Relaxed structures from a DFT study of TiN (Fm-3m); in tension along [100]

They can include metastable forms, forms that only their symmetry keeps from distorting, and reference structures, such as a clean host or a free molecule. Many lattices were held, and may come from another functional.

The crystal (TiN), relaxed in r2SCAN with its tensile strain held at 1% and its other strains free:
{"group": "I4/mmm", "cell": {"a": 2.987, "c": 4.274}, "sites": [["N", "2b", 0, 0, 0.5], ["Ti", "2a", 0, 0, 0]]}

The crystal (TiN), relaxed in r2SCAN with its tensile strain held at 2.5% and its other strains free:
{"group": "I4/mmm", "cell": {"a": 2.979, "c": 4.337}, "sites": [["N", "2b", 0, 0, 0.5], ["Ti", "2a", 0, 0, 0]]}

The crystal (TiN), relaxed in r2SCAN with its tensile strain held at 5% and its other strains free:
{"group": "I4/mmm", "cell": {"a": 2.968, "c": 4.443}, "sites": [["N", "2b", 0, 0, 0.5], ["Ti", "2a", 0, 0, 0]]}

The crystal (TiN), relaxed in r2SCAN with its tensile strain held at 7.5% and its other strains free:
{"group": "I4/mmm", "cell": {"a": 2.958, "c": 4.549}, "sites": [["N", "2b", 0, 0, 0.5], ["Ti", "2a", 0, 0, 0]]}

The crystal (TiN), relaxed in r2SCAN with its tensile strain held at 10% and its other strains free:
{"group": "I4/mmm", "cell": {"a": 2.949, "c": 4.655}, "sites": [["N", "2b", 0, 0, 0.5], ["Ti", "2a", 0, 0, 0]]}

The crystal (TiN), relaxed in r2SCAN with its tensile strain held at 12.5% and its other strains free:
{"group": "I4/mmm", "cell": {"a": 2.938, "c": 4.76}, "sites": [["N", "2b", 0, 0, 0.5], ["Ti", "2a", 0, 0, 0]]}

The crystal (TiN), relaxed in r2SCAN with its tensile strain held at 17.5% and its other strains free:
{"group": "I4/mmm", "cell": {"a": 2.919, "c": 4.972}, "sites": [["N", "2b", 0, 0, 0.5], ["Ti", "2a", 0, 0, 0]]}

The crystal (TiN), relaxed in r2SCAN with its tensile strain held at 15% and its other strains free:
{"group": "I4/mmm", "cell": {"a": 2.929, "c": 4.866}, "sites": [["N", "2b", 0, 0, 0.5], ["Ti", "2a", 0, 0, 0]]}

The crystal (TiN), relaxed in PBEsol with its tensile strain held at 1% and its other strains free:
{"group": "I4/mmm", "cell": {"a": 2.968, "c": 4.246}, "sites": [["N", "2b", 0, 0, 0.5], ["Ti", "2a", 0, 0, 0]]}

The crystal (TiN), relaxed in PBEsol with its tensile strain held at 2.5% and its other strains free:
{"group": "I4/mmm", "cell": {"a": 2.961, "c": 4.309}, "sites": [["N", "2b", 0, 0, 0.5], ["Ti", "2a", 0, 0, 0]]}

The crystal (TiN), relaxed in PBEsol with its tensile strain held at 5% and its other strains free:
{"group": "I4/mmm", "cell": {"a": 2.95, "c": 4.414}, "sites": [["N", "2b", 0, 0, 0.5], ["Ti", "2a", 0, 0, 0]]}

The crystal (TiN), relaxed in PBEsol with its tensile strain held at 7.5% and its other strains free:
{"group": "I4/mmm", "cell": {"a": 2.941, "c": 4.519}, "sites": [["N", "2b", 0, 0, 0.5], ["Ti", "2a", 0, 0, 0]]}

The crystal (TiN), relaxed in PBEsol with its tensile strain held at 10% and its other strains free:
{"group": "I4/mmm", "cell": {"a": 2.931, "c": 4.624}, "sites": [["N", "2b", 0, 0, 0.5], ["Ti", "2a", 0, 0, 0]]}

The crystal (TiN), relaxed in PBEsol with its tensile strain held at 12.5% and its other strains free:
{"group": "I4/mmm", "cell": {"a": 2.922, "c": 4.729}, "sites": [["N", "2b", 0, 0, 0.5], ["Ti", "2a", 0, 0, 0]]}

The crystal (TiN), relaxed in PBEsol with its tensile strain held at 17.5% and its other strains free:
{"group": "I4/mmm", "cell": {"a": 2.903, "c": 4.939}, "sites": [["N", "2b", 0, 0, 0.5], ["Ti", "2a", 0, 0, 0]]}

The crystal (TiN), relaxed in PBEsol with its tensile strain held at 15% and its other strains free:
{"group": "I4/mmm", "cell": {"a": 2.913, "c": 4.834}, "sites": [["N", "2b", 0, 0, 0.5], ["Ti", "2a", 0, 0, 0]]}

The crystal (TiN), relaxed in RPBE with its tensile strain held at 1% and its other strains free:
{"group": "I4/mmm", "cell": {"a": 3.016, "c": 4.315}, "sites": [["N", "2b", 0, 0, 0.5], ["Ti", "2a", 0, 0, 0]]}

The crystal (TiN), relaxed in RPBE with its tensile strain held at 2.5% and its other strains free:
{"group": "I4/mmm", "cell": {"a": 3.008, "c": 4.379}, "sites": [["N", "2b", 0, 0, 0.5], ["Ti", "2a", 0, 0, 0]]}

The crystal (TiN), relaxed in RPBE with its tensile strain held at 5% and its other strains free:
{"group": "I4/mmm", "cell": {"a": 2.996, "c": 4.486}, "sites": [["N", "2b", 0, 0, 0.5], ["Ti", "2a", 0, 0, 0]]}

The crystal (TiN), relaxed in RPBE with its tensile strain held at 7.5% and its other strains free:
{"group": "I4/mmm", "cell": {"a": 2.986, "c": 4.593}, "sites": [["N", "2b", 0, 0, 0.5], ["Ti", "2a", 0, 0, 0]]}

The crystal (TiN), relaxed in RPBE with its tensile strain held at 10% and its other strains free:
{"group": "I4/mmm", "cell": {"a": 2.975, "c": 4.7}, "sites": [["N", "2b", 0, 0, 0.5], ["Ti", "2a", 0, 0, 0]]}

The crystal (TiN), relaxed in RPBE with its tensile strain held at 15% and its other strains free:
{"group": "I4/mmm", "cell": {"a": 2.955, "c": 4.914}, "sites": [["N", "2b", 0, 0, 0.5], ["Ti", "2a", 0, 0, 0]]}

The crystal (TiN), relaxed in RPBE with its tensile strain held at 17.5% and its other strains free:
{"group": "I4/mmm", "cell": {"a": 2.945, "c": 5.02}, "sites": [["N", "2b", 0, 0, 0.5], ["Ti", "2a", 0, 0, 0]]}

The crystal (TiN), relaxed in RPBE with its tensile strain held at 12.5% and its other strains free:
{"group": "I4/mmm", "cell": {"a": 2.965, "c": 4.807}, "sites": [["N", "2b", 0, 0, 0.5], ["Ti", "2a", 0, 0, 0]]}
